Relaxed structures from a DFT study of Zr on W's site at the 1/2⟨111⟩ edge dislocation in W (Im-3m)

They can include metastable forms and reference structures, such as a clean host or a free molecule. Learned potentials proposed many of the starting structures, and made any amorphous part.

The defect in the dipole's cell (W608Zr), relaxed in PBEsol with the first 430 atoms held:
609
Lattice="39.8148 0 0 0.4843 31.2347 -2.5757 0 0 7.7272" pbc="T T T"
W 0.711 15.689 -1.291
W 3.355 15.82 -1.294
W 16.659 15.759 -1.286
W 6.01 15.929 -1.294
W 14.012 15.882 -1.284
W 8.679 15.984 -1.291
W 11.351 15.967 -1.287
W 27.293 19.743 -1.307
W 29.903 19.706 -1.28
W 32.508 19.807 -1.268
W 24.691 19.888 -1.308
W 22.074 20.048 -1.298
W 35.114 19.969 -1.275
W 37.748 20.111 -1.284
W 0.592 20.234 -1.29
W 19.429 20.182 -1.291
W 3.272 20.339 -1.292
W 16.762 20.297 -1.286
W 5.967 20.417 -1.292
W 11.377 20.444 -1.288
W 14.076 20.389 -1.286
W 8.672 20.455 -1.29
W 28.317 24.322 -1.302
W 25.301 24.433 -1.316
W 34.634 24.493 -1.264
W 22.467 24.559 -1.307
W 37.432 24.606 -1.277
W 0.388 24.712 -1.285
W 19.688 24.675 -1.297
W 3.152 24.807 -1.289
W 16.925 24.777 -1.291
W 5.909 24.88 -1.291
W 8.663 24.918 -1.29
W 11.415 24.911 -1.289
W 14.168 24.861 -1.289
W 28.538 28.661 -1.29
W 31.413 28.692 -1.287
W 25.661 28.755 -1.287
W 34.294 28.822 -1.287
W 22.781 28.905 -1.29
W 19.92 29.047 -1.291
W 37.164 28.962 -1.287
W 40.011 29.091 -1.287
W 3.028 29.21 -1.289
W 17.08 29.177 -1.29
W 5.849 29.31 -1.29
W 14.257 29.289 -1.29
W 8.653 29.368 -1.291
W 11.45 29.361 -1.29
W 31.744 24.36 -1.244
W 5.374 9.097 -0.057
W 7.901 9.272 -0.063
W 26.541 22.045 -0.076
W 0.574 0.068 -0.001
W 17.627 0.074 -0.002
W 3.426 0.197 -0.001
W 14.772 0.211 -0.003
W 6.273 0.311 -0.003
W 11.928 0.324 0
W 9.102 0.365 -0.002
W 37.372 4.295 -0.003
W 0.37 4.408 -0.006
W 3.21 4.536 -0.01
W 14.991 4.553 0.006
W 6.105 4.687 -0.01
W 12.079 4.715 -0.001
W 9.093 4.819 0
W 37.193 8.722 -0.002
W 39.901 8.827 -0.008
W 2.76 8.949 -0.023
W 10.375 9.293 0.041
W 37.052 13.234 0.002
W 39.701 13.363 0
W 2.523 13.502 -0.004
W 5.157 13.643 -0.005
W 7.801 13.742 -0.004
W 13.098 13.666 0.002
W 10.452 13.753 0
W 31.679 17.526 0.002
W 34.318 17.644 0.003
W 36.952 17.787 0.001
W 18.472 17.949 0.001
W 39.592 17.923 -0.003
W 2.43 18.047 -0.005
W 5.097 18.148 -0.005
W 15.82 18.071 0.002
W 7.779 18.21 -0.003
W 10.468 18.217 0
W 13.151 18.166 0.002
W 29.042 21.943 -0.008
W 23.981 22.227 -0.038
W 34.084 22.199 0.041
W 36.724 22.337 0.015
W 21.334 22.366 -0.014
W 18.644 22.481 -0.005
W 39.41 22.452 0.003
W 2.308 22.552 -0.002
W 5.031 22.632 -0.004
W 15.933 22.578 -0.001
W 7.758 22.681 -0.003
W 10.486 22.687 -0.001
W 13.212 22.651 0
W 27.516 26.477 0.012
W 30.499 26.459 -0.01
W 24.566 26.638 -0.007
W 33.462 26.607 0.008
W 21.699 26.785 -0.009
W 36.336 26.751 0.008
W 18.875 26.91 -0.005
W 39.164 26.873 0.003
W 2.158 26.983 0
W 16.072 27.02 -0.002
W 4.952 27.076 -0.002
W 7.733 27.134 -0.003
W 10.508 27.145 -0.002
W 13.285 27.104 -0.001
W 33.269 30.965 0
W 36.119 31.087 -0.002
W 38.972 31.217 -0.001
W 12.895 9.13 0.063
W 31.534 22.019 0.076
W 7.845 6.914 1.249
W 36.509 2.071 1.286
W 39.346 2.193 1.285
W 2.385 2.325 1.284
W 13.895 2.44 1.286
W 5.261 2.468 1.286
W 8.141 2.579 1.282
W 11.014 2.568 1.288
W 36.365 6.465 1.286
W 39.13 6.564 1.281
W 2.091 6.674 1.271
W 4.908 6.789 1.259
W 14.248 6.765 1.31
W 11.331 6.902 1.325
W 36.219 10.936 1.29
W 38.894 11.047 1.287
W 1.731 11.175 1.279
W 4.355 11.326 1.27
W 14.775 11.3 1.302
W 6.958 11.479 1.267
W 9.565 11.543 1.288
W 12.173 11.461 1.306
W 36.124 15.464 1.291
W 38.766 15.598 1.287
W 1.592 15.734 1.284
W 14.896 15.844 1.292
W 4.239 15.86 1.281
W 12.24 15.945 1.29
W 6.899 15.955 1.283
W 9.57 15.986 1.287
W 28.16 19.714 1.275
W 30.771 19.728 1.302
W 25.556 19.831 1.266
W 33.374 19.86 1.307
W 22.949 19.998 1.275
W 35.988 20.02 1.298
W 20.313 20.139 1.283
W 38.631 20.154 1.289
W 1.483 20.271 1.284
W 17.653 20.261 1.288
W 4.169 20.369 1.283
W 6.868 20.435 1.285
W 12.278 20.431 1.289
W 14.973 20.361 1.29
W 9.574 20.457 1.287
W 29.625 24.324 1.299
W 26.275 24.381 1.25
W 32.724 24.407 1.321
W 23.402 24.52 1.266
W 35.573 24.531 1.308
W 20.612 24.637 1.277
W 38.357 24.643 1.295
W 1.309 24.746 1.289
W 17.845 24.745 1.283
W 4.072 24.835 1.286
W 15.086 24.836 1.286
W 6.828 24.898 1.285
W 9.58 24.921 1.286
W 12.332 24.899 1.287
W 26.622 28.713 1.289
W 29.496 28.659 1.29
W 32.372 28.73 1.287
W 23.739 28.855 1.287
W 35.253 28.87 1.289
W 20.871 29.001 1.285
W 38.115 29.006 1.289
W 1.141 29.131 1.288
W 18.025 29.135 1.285
W 3.97 29.246 1.286
W 6.786 29.336 1.285
W 12.383 29.343 1.285
W 15.196 29.255 1.286
W 9.586 29.374 1.285
W 3.644 8.994 2.544
W 6.228 9.16 2.504
W 8.746 9.3 2.54
W 27.375 21.99 2.507
W 24.843 22.174 2.525
W 18.579 0.028 2.575
W 1.525 0.112 2.575
W 4.377 0.238 2.574
W 15.724 0.166 2.573
W 7.218 0.338 2.571
W 12.874 0.291 2.574
W 10.042 0.362 2.574
W 35.505 4.226 2.575
W 38.308 4.331 2.572
W 1.313 4.449 2.568
W 4.167 4.583 2.566
W 7.089 4.737 2.574
W 13.058 4.661 2.581
W 10.076 4.81 2.566
W 38.098 8.755 2.572
W 0.982 8.865 2.564
W 13.754 9.07 2.625
W 11.222 9.255 2.642
W 37.936 13.276 2.577
W 0.766 13.408 2.574
W 3.401 13.55 2.571
W 13.976 13.623 2.578
W 6.037 13.683 2.571
W 11.336 13.732 2.577
W 8.685 13.758 2.573
W 32.56 17.559 2.578
W 35.196 17.692 2.578
W 37.831 17.834 2.575
W 19.353 17.905 2.576
W 0.66 17.966 2.572
W 16.705 18.033 2.577
W 3.317 18.084 2.57
W 14.043 18.138 2.578
W 5.99 18.174 2.571
W 8.675 18.219 2.573
W 11.364 18.205 2.576
W 29.852 21.943 2.608
W 32.369 22.081 2.645
W 34.953 22.248 2.605
W 22.222 22.323 2.556
W 19.544 22.444 2.569
W 37.614 22.377 2.585
W 0.498 22.487 2.577
W 16.838 22.548 2.574
W 3.215 22.581 2.572
W 14.12 22.63 2.576
W 5.939 22.653 2.572
W 8.667 22.688 2.573
W 11.395 22.68 2.575
W 28.518 26.434 2.583
W 31.505 26.505 2.575
W 25.536 26.583 2.568
W 22.649 26.739 2.566
W 34.427 26.659 2.583
W 37.282 26.793 2.581
W 19.814 26.871 2.57
W 40.102 26.911 2.577
W 3.09 27.016 2.574
W 17.005 26.986 2.572
W 5.88 27.1 2.573
W 8.658 27.144 2.573
W 11.433 27.137 2.574
W 14.212 27.08 2.574
W 34.218 31.004 2.575
W 37.07 31.13 2.574
W 3.022 6.712 3.841
W 5.87 6.835 3.829
W 5.223 11.382 3.842
W 7.826 11.514 3.846
W 26.424 19.783 3.842
W 23.821 19.945 3.847
W 27.263 24.342 3.824
W 24.346 24.479 3.839
W 21.538 24.598 3.849
W 34.625 1.996 3.863
W 37.454 2.111 3.861
W 0.48 2.236 3.86
W 3.342 2.372 3.86
W 14.856 2.39 3.862
W 6.223 2.512 3.862
W 11.973 2.532 3.86
W 9.099 2.584 3.859
W 37.286 6.497 3.86
W 0.238 6.599 3.854
W 8.96 6.919 3.85
W 12.319 6.864 3.899
W 37.113 10.971 3.865
W 39.78 11.088 3.86
W 2.609 11.222 3.852
W 13.041 11.413 3.883
W 10.437 11.53 3.874
W 34.358 15.382 3.868
W 37.005 15.508 3.865
W 39.646 15.643 3.862
W 2.473 15.778 3.858
W 15.778 15.802 3.867
W 5.124 15.897 3.857
W 13.127 15.916 3.867
W 7.788 15.974 3.86
W 10.46 15.981 3.864
W 29.031 19.7 3.86
W 31.639 19.763 3.882
W 34.242 19.916 3.879
W 21.195 20.095 3.856
W 36.866 20.067 3.87
W 18.542 20.222 3.863
W 39.518 20.195 3.863
W 2.377 20.306 3.859
W 15.868 20.331 3.865
W 5.068 20.395 3.859
W 7.77 20.447 3.861
W 13.178 20.412 3.865
W 10.476 20.453 3.863
W 30.748 24.329 3.899
W 33.686 24.453 3.89
W 36.505 24.568 3.879
W 18.767 24.71 3.857
W 39.28 24.678 3.868
W 2.231 24.778 3.863
W 16.005 24.808 3.861
W 4.99 24.859 3.861
W 7.746 24.911 3.861
W 10.498 24.919 3.862
W 13.25 24.882 3.862
W 27.58 28.676 3.862
W 30.454 28.664 3.868
W 24.7 28.804 3.863
W 33.333 28.774 3.864
W 36.209 28.917 3.865
W 21.824 28.954 3.861
W 39.063 29.049 3.864
W 18.971 29.092 3.86
W 2.086 29.171 3.863
W 16.137 29.217 3.861
W 4.91 29.28 3.861
W 13.319 29.319 3.861
W 7.72 29.356 3.861
W 10.518 29.371 3.861
W 16.676 0.12 5.149
W 5.325 0.277 5.149
W 13.822 0.253 5.149
W 8.161 0.356 5.148
W 36.438 4.259 5.149
W 39.246 4.369 5.146
W 2.259 4.491 5.142
W 5.133 4.634 5.141
W 11.078 4.768 5.137
W 39.001 8.79 5.146
W 1.873 8.905 5.135
W 4.513 9.043 5.108
W 7.064 9.223 5.073
W 1.645 13.455 5.149
W 4.278 13.598 5.146
W 6.918 13.717 5.147
W 38.711 17.879 5.149
W 1.544 18.008 5.147
W 4.206 18.118 5.146
W 6.884 18.195 5.147
W 28.222 21.951 5.107
W 25.703 22.115 5.086
W 23.107 22.277 5.124
W 20.442 22.406 5.141
W 17.742 22.515 5.148
W 4.122 22.608 5.147
W 6.848 22.669 5.148
W 29.501 26.424 5.149
W 23.604 26.691 5.143
W 20.755 26.829 5.144
W 17.939 26.949 5.147
W 6.806 27.119 5.148
W 9.583 27.148 5.149
W 15.141 27.052 5.149
W 39.438 0.025 5.15
W 2.475 0.155 5.151
W 10.984 0.347 5.151
W 14.028 4.606 5.156
W 8.095 4.783 5.159
W 12.057 9.2 5.225
W 9.556 9.3 5.156
W 36.167 13.195 5.154
W 38.819 13.319 5.152
W 14.854 13.577 5.154
W 12.218 13.703 5.154
W 9.568 13.762 5.15
W 33.439 17.599 5.154
W 36.074 17.739 5.153
W 17.589 17.992 5.153
W 14.932 18.106 5.154
W 9.572 18.221 5.15
W 12.259 18.189 5.153
W 30.696 21.97 5.212
W 33.223 22.145 5.207
W 35.836 22.293 5.172
W 38.511 22.415 5.157
W 1.403 22.52 5.151
W 15.027 22.606 5.151
W 9.577 22.69 5.15
W 12.304 22.668 5.151
W 26.515 26.529 5.15
W 32.489 26.555 5.159
W 35.384 26.706 5.16
W 38.225 26.834 5.155
W 1.223 26.947 5.152
W 4.022 27.047 5.15
W 12.358 27.123 5.15
W 32.322 30.931 5.152
W 35.168 31.045 5.15
W 38.021 31.173 5.15
W 35.567 2.032 6.438
W 38.399 2.151 6.436
W 1.431 2.28 6.436
W 15.814 2.339 6.439
W 4.301 2.42 6.437
W 12.933 2.49 6.436
W 7.182 2.55 6.436
W 10.057 2.582 6.439
W 38.208 6.53 6.435
W 1.163 6.636 6.426
W 3.961 6.749 6.413
W 6.849 6.882 6.393
W 38.005 11.008 6.439
W 0.849 11.131 6.433
W 3.483 11.273 6.424
W 6.089 11.435 6.417
W 8.694 11.537 6.429
W 35.241 15.422 6.443
W 37.886 15.553 6.44
W 13.293 6.811 6.466
W 10.273 6.922 6.451
W 13.906 11.357 6.457
W 11.304 11.501 6.455
W 19.297 15.624 -1.289
W 26.243 4.112 0.002
W 29.018 4.088 0.003
W 31.793 4.12 0.001
W 23.453 4.19 -0.002
W 34.574 4.195 -0.001
W 20.652 4.292 0.001
W 17.838 4.414 0.005
W 23.561 8.638 0.012
W 26.31 8.574 0.027
W 29.031 8.553 -0.002
W 31.752 8.574 -0.001
W 34.475 8.634 0.002
W 20.846 8.729 0.008
W 18.152 8.838 0.008
W 15.488 8.968 0.026
W 29.028 13.029 0.003
W 23.664 13.139 -0.007
W 26.342 13.065 0
W 31.716 13.051 0.003
W 34.391 13.125 0.003
W 21.004 13.255 -0.005
W 18.362 13.386 -0.002
W 15.73 13.528 0.002
W 26.379 17.543 -0.005
W 29.029 17.483 -0.001
W 23.742 17.669 -0.005
W 21.11 17.815 -0.002
W 27.611 30.895 -0.001
W 30.436 30.884 0.002
W 24.773 30.989 0.001
W 21.918 31.122 0
W 25.276 1.924 1.288
W 28.081 1.867 1.288
W 30.878 1.885 1.289
W 22.455 2.022 1.288
W 33.686 1.961 1.288
W 19.62 2.15 1.288
W 16.769 2.289 1.288
W 28.111 6.317 1.284
W 30.856 6.33 1.287
W 22.579 6.429 1.292
W 25.346 6.352 1.287
W 33.608 6.383 1.288
W 19.823 6.532 1.293
W 17.055 6.646 1.301
W 25.418 10.84 1.284
W 28.13 10.797 1.283
W 30.831 10.798 1.287
W 33.53 10.848 1.29
W 22.718 10.921 1.287
W 20.049 11.024 1.288
W 17.399 11.15 1.294
W 25.47 15.329 1.282
W 28.138 15.268 1.286
W 30.81 15.272 1.29
W 33.474 15.346 1.292
W 22.816 15.447 1.282
W 20.176 15.578 1.285
W 17.538 15.714 1.289
W 24.458 8.614 2.544
W 27.165 4.104 2.577
W 29.941 4.096 2.577
W 32.718 4.142 2.576
W 24.379 4.155 2.572
W 21.585 4.251 2.573
W 18.776 4.371 2.579
W 15.945 4.505 2.583
W 27.209 8.563 2.56
W 29.937 8.556 2.569
W 32.659 8.59 2.578
W 21.747 8.696 2.577
W 35.383 8.661 2.576
W 19.047 8.8 2.583
W 16.374 8.922 2.593
W 27.233 13.04 2.576
W 29.924 13.027 2.578
W 24.549 13.115 2.568
W 32.608 13.07 2.578
W 21.887 13.219 2.568
W 35.28 13.159 2.579
W 19.241 13.342 2.573
W 16.607 13.479 2.577
W 27.261 17.512 2.572
W 29.913 17.487 2.577
W 24.62 17.623 2.571
W 21.988 17.767 2.573
W 28.554 30.879 2.576
W 31.378 30.903 2.578
W 25.721 30.951 2.575
W 22.87 31.076 2.577
W 20.015 31.215 2.575
W 26.278 6.311 3.844
W 26.328 10.845 3.843
W 26.212 1.898 3.864
W 29.011 1.867 3.864
W 31.811 1.905 3.863
W 23.397 1.986 3.863
W 20.566 2.106 3.865
W 17.722 2.242 3.864
W 29.024 6.318 3.86
W 31.772 6.344 3.864
W 23.499 6.396 3.859
W 34.526 6.407 3.863
W 20.74 6.492 3.865
W 17.981 6.607 3.874
W 15.19 6.724 3.884
W 29.029 10.791 3.86
W 31.73 10.809 3.864
W 23.615 10.895 3.856
W 34.428 10.874 3.866
W 20.936 10.991 3.86
W 18.28 11.105 3.868
W 15.646 11.247 3.875
W 26.357 15.302 3.859
W 29.027 15.259 3.862
W 31.699 15.29 3.866
W 23.699 15.405 3.857
W 21.055 15.534 3.86
W 18.417 15.669 3.864
W 22.516 4.216 5.148
Zr 25.384 8.59 5.149
W 28.151 8.556 5.15
W 25.445 13.089 5.147
W 22.771 13.183 5.144
W 20.122 13.298 5.148
W 28.145 17.492 5.149
W 25.499 17.579 5.147
W 22.865 17.718 5.147
W 26.667 30.918 5.15
W 25.311 4.13 5.151
W 28.095 4.089 5.154
W 30.866 4.106 5.152
W 33.646 4.166 5.151
W 19.716 4.331 5.154
W 16.893 4.459 5.158
W 30.839 8.562 5.15
W 33.57 8.611 5.152
W 22.622 8.668 5.151
W 36.288 8.691 5.151
W 19.95 8.763 5.156
W 17.258 8.878 5.165
W 14.615 9.017 5.188
W 28.133 13.035 5.153
W 30.819 13.036 5.153
W 33.501 13.095 5.154
W 17.484 13.432 5.151
W 30.796 17.501 5.153
W 20.232 17.86 5.151
W 29.494 30.876 5.152
W 23.822 31.032 5.152
W 20.966 31.168 5.151
W 27.147 1.879 6.44
W 29.946 1.871 6.44
W 32.748 1.931 6.439
W 24.338 1.953 6.439
W 21.513 2.065 6.44
W 18.673 2.195 6.441
W 27.192 6.32 6.443
W 29.943 6.317 6.441
W 32.689 6.362 6.439
W 35.446 6.434 6.438
W 21.662 6.463 6.444
W 18.904 6.568 6.447
W 27.228 10.811 6.441
W 29.932 10.796 6.441
W 32.631 10.826 6.44
W 35.325 10.904 6.442
W 21.828 10.952 6.439
W 19.164 11.064 6.441
W 16.521 11.197 6.448
W 27.247 15.281 6.436
W 29.92 15.262 6.44
W 32.587 15.315 6.443
W 24.584 15.365 6.433
W 21.937 15.487 6.435
W 24.414 6.35 6.457
W 16.126 6.685 6.456
W 24.509 10.888 6.452

The defect in the perfect supercell (W215Zr), relaxed in PBEsol with the first 40 atoms held:
216
Lattice="21.8559 0 0 10.9279 20.0759 3.8636 0 0 7.7272" pbc="T T T"
W 13.66 0 0
W 14.571 0 2.576
W 14.571 8.923 2.576
W 9.107 13.384 2.576
W 11.839 13.384 2.576
W 14.571 13.384 2.576
W 17.303 13.384 2.576
W 13.66 2.231 3.864
W 13.66 6.692 3.864
W 13.66 11.153 3.864
W 21.856 15.615 3.864
W 24.588 15.615 3.864
W 27.32 15.615 3.864
W 12.749 0 5.152
W 12.749 8.923 5.152
W 10.017 13.384 5.152
W 12.749 13.384 5.152
W 15.481 13.384 5.152
W 18.213 13.384 5.152
W 23.677 17.845 5.152
W 26.409 17.845 5.152
W 11.839 11.153 6.439
W 14.571 11.153 6.439
W 20.035 15.615 6.439
W 22.767 15.615 6.439
W 25.499 15.615 6.439
W 28.231 15.615 6.439
W 13.66 8.923 7.727
W 10.928 13.384 7.727
W 13.66 13.384 7.727
W 16.392 13.384 7.727
W 24.588 17.845 7.727
W 12.749 11.153 9.015
W 15.481 11.153 9.015
W 20.945 15.615 9.015
W 23.677 15.615 9.015
W 26.409 15.615 9.015
W 29.141 15.615 9.015
W 22.767 17.845 10.303
W 25.499 17.845 10.303
W 10.93 -0.001 0
W 16.39 -0.001 0.001
W 1.809 2.198 1.307
W 4.564 2.219 1.292
W 7.295 2.223 1.29
W 10.02 2.231 1.287
W 12.751 2.23 1.288
W 15.48 2.23 1.289
W 18.21 2.23 1.289
W 20.938 2.227 1.292
W 4.564 6.705 1.293
W 7.295 6.699 1.29
W 12.751 6.693 1.288
W 15.48 6.693 1.289
W 18.211 6.694 1.289
W 20.937 6.697 1.292
W 23.664 6.726 1.307
W 0.91 -0.001 2.574
W 11.84 0 2.576
W 17.301 -0.001 2.576
W 3.662 4.462 2.607
W 6.387 4.461 2.575
W 9.111 4.462 2.574
W 11.84 4.461 2.576
W 14.57 4.461 2.576
W 17.301 4.462 2.576
W 20.026 4.462 2.584
W 22.759 4.463 2.591
W 6.38 8.93 2.579
W 9.11 8.926 2.577
W 11.84 8.923 2.576
W 17.301 8.924 2.576
W 20.032 8.927 2.575
W 22.765 8.925 2.574
W 25.504 8.932 2.579
W 22.767 13.386 2.576
W 25.498 13.387 2.576
W 28.231 13.386 2.576
W 2.732 2.222 3.864
W 5.476 2.223 3.861
W 8.202 2.228 3.863
W 10.931 2.23 3.864
W 16.39 2.23 3.865
W 19.119 2.229 3.866
W 21.845 2.223 3.868
W 5.476 6.7 3.861
W 8.202 6.694 3.862
W 10.931 6.693 3.863
W 16.39 6.693 3.865
W 19.119 6.695 3.865
W 21.845 6.7 3.867
W 24.589 6.702 3.865
W 8.198 11.156 3.864
W 10.93 11.154 3.864
W 16.39 11.154 3.864
W 19.122 11.156 3.863
W 21.854 11.159 3.864
W 24.588 11.155 3.864
W 27.322 11.159 3.864
W 10.928 15.613 3.864
W 13.66 15.613 3.864
W 16.392 15.613 3.864
W 19.124 15.614 3.864
W 30.052 15.614 3.863
W 10.922 20.068 3.861
W 13.66 20.066 3.865
W 16.398 20.068 3.868
W 19.127 20.073 3.864
W 30.049 20.073 3.864
W 4.562 4.461 5.139
W 7.295 4.461 5.145
W 23.659 4.461 5.122
W 20.941 8.93 5.149
W 23.672 8.933 5.148
W 4.555 -0.002 5.154
W 10.02 -0.001 5.151
W 15.48 0 5.152
W 10.02 4.462 5.152
W 12.751 4.462 5.152
W 15.48 4.462 5.152
W 18.209 4.462 5.154
W 20.934 4.462 5.154
W 7.289 8.926 5.153
W 10.019 8.924 5.152
W 15.48 8.923 5.152
W 18.21 8.926 5.151
W 26.411 8.925 5.154
W 7.286 13.386 5.152
W 20.945 13.386 5.151
W 23.678 13.387 5.152
W 26.409 13.386 5.152
W 10.017 17.843 5.152
W 12.75 17.842 5.152
W 15.483 17.841 5.152
W 18.216 17.842 5.152
W 20.947 17.844 5.152
W 29.14 17.844 5.152
W 3.656 2.198 6.422
W 6.383 2.227 6.437
W 9.11 2.229 6.439
W 11.84 2.23 6.439
W 14.57 2.23 6.439
W 17.3 2.231 6.441
W 20.026 2.224 6.438
W 22.757 2.219 6.436
W 6.383 6.697 6.437
W 9.11 6.693 6.439
W 11.84 6.692 6.439
W 14.57 6.693 6.44
W 17.3 6.692 6.441
W 20.025 6.701 6.438
W 22.756 6.705 6.436
W 25.512 6.726 6.422
W 6.376 11.156 6.439
W 9.108 11.155 6.44
W 17.301 11.155 6.439
W 20.032 11.157 6.44
W 22.765 11.158 6.439
W 25.499 11.157 6.44
W 9.106 15.613 6.439
W 11.839 15.613 6.439
W 14.57 15.612 6.439
W 17.303 15.613 6.44
W 14.576 20.067 6.444
W 17.308 20.069 6.443
W 20.039 20.073 6.44
W 30.959 20.073 6.439
Zr 2.733 4.462 7.728
W 5.508 4.461 7.728
W 8.198 4.462 7.726
W 10.933 4.461 7.727
W 13.66 4.461 7.728
W 16.388 4.462 7.728
W 19.123 4.462 7.73
W 21.813 4.463 7.728
W 5.471 8.931 7.731
W 8.199 8.926 7.728
W 10.93 8.924 7.727
W 16.391 8.924 7.728
W 19.121 8.926 7.727
W 21.85 8.932 7.724
W 24.588 8.934 7.728
W 8.196 13.385 7.728
W 19.124 13.385 7.727
W 21.856 13.386 7.727
W 24.588 13.386 7.727
W 27.32 13.386 7.727
W 10.927 17.84 7.727
W 13.66 17.844 7.728
W 16.394 17.84 7.728
W 19.126 17.843 7.728
W 21.858 17.845 7.728
W 27.319 17.845 7.727
W 30.05 17.843 7.727
W 10.02 6.692 9.014
W 7.288 11.157 9.015
W 10.019 11.155 9.015
W 18.212 11.155 9.015
W 20.945 11.156 9.016
W 23.677 11.157 9.015
W 26.411 11.158 9.016
W 10.017 15.613 9.015
W 12.75 15.612 9.016
W 15.481 15.613 9.015
W 18.214 15.613 9.016
W 12.745 20.068 9.013
W 18.217 20.072 9.016
W 29.138 20.073 9.015
W 31.869 20.069 9.012
W 20.034 13.386 10.302
W 11.838 17.842 10.303
W 14.571 17.842 10.303
W 17.303 17.843 10.303
W 20.036 17.844 10.303
W 28.229 17.844 10.303
W 30.96 17.842 10.303
